Relaxed point defects in SmKSr2S4 (Cmmm)

Each is one defect in a periodic cell, named by the atoms that it adds and removes. Nearby atoms may have rearranged, and its site needn't be the most stable one. Unless it was free, the lattice is the bulk crystal's, which may come from another functional.

One S vacancy (K8S31Sm8Sr16), relaxed in r2SCAN:
63
Lattice="0 -8.6263 -8.3964 0 8.6263 -8.3964 12.0345 0 25.1893" pbc="T T T"
S 0 -1.878 -14.694
Sm 0 -0.025 -12.563
K 0 4.296 -12.607
S 0 -1.913 -10.489
S 0 1.91 -10.493
K 0 -4.33 -8.384
Sm 0 -0.002 -8.391
S 2.833 0.001 -8.397
K 0 4.312 -8.393
Sr 3.009 -2.155 -6.297
S 0 -1.913 -6.297
S 0 1.913 -6.297
Sr 3.011 2.157 -6.297
S 3.186 -4.312 -4.2
Sm 0 -0.002 -4.204
S 2.833 0.001 -4.198
K 0 4.312 -4.202
S 3.183 4.316 -4.199
Sr 3.006 -6.468 -2.101
Sr 3.013 -2.157 -2.103
S 0 -1.913 -2.106
S 0 1.91 -2.102
Sr 3.006 2.159 -2.097
Sr 3.013 6.469 -2.095
S 3.183 -4.311 0.001
Sm 6.016 -4.312 0.001
Sm 0 -0.025 -0.031
S 2.825 0.002 0.002
K 6.015 0.001 -0.001
S 3.186 4.315 0.002
S 6.027 -6.223 2.099
S 6.016 -2.401 2.099
Sr 3.008 -2.151 2.099
Sr 3.005 2.155 2.099
S 6.007 2.403 2.099
S 6.019 6.225 2.099
Sm 6.016 -4.312 4.197
S 2.825 0.002 4.197
K 6.015 0.001 4.199
S 9.201 0.001 4.198
Sm 6.019 4.314 4.197
S 6.017 -6.221 6.297
S 6.017 -2.402 6.297
Sr 9.022 -2.157 6.294
Sr 9.029 2.159 6.299
S 6.017 2.405 6.297
S 6.017 6.224 6.297
Sm 6.019 -4.312 8.397
S 8.852 -4.311 8.397
K 6.019 0.001 8.395
S 9.21 0.002 8.398
S 8.848 4.315 8.398
Sr 9.024 -6.469 10.496
Sr 9.027 -2.151 10.496
Sr 9.03 2.155 10.496
Sr 9.025 6.471 10.496
S 8.852 -4.311 12.594
K 6.019 0.001 12.596
S 9.21 0.002 12.593
S 8.848 4.315 12.593
Sr 9.022 -2.157 14.698
Sr 9.029 2.159 14.692
S 9.201 0.001 16.793
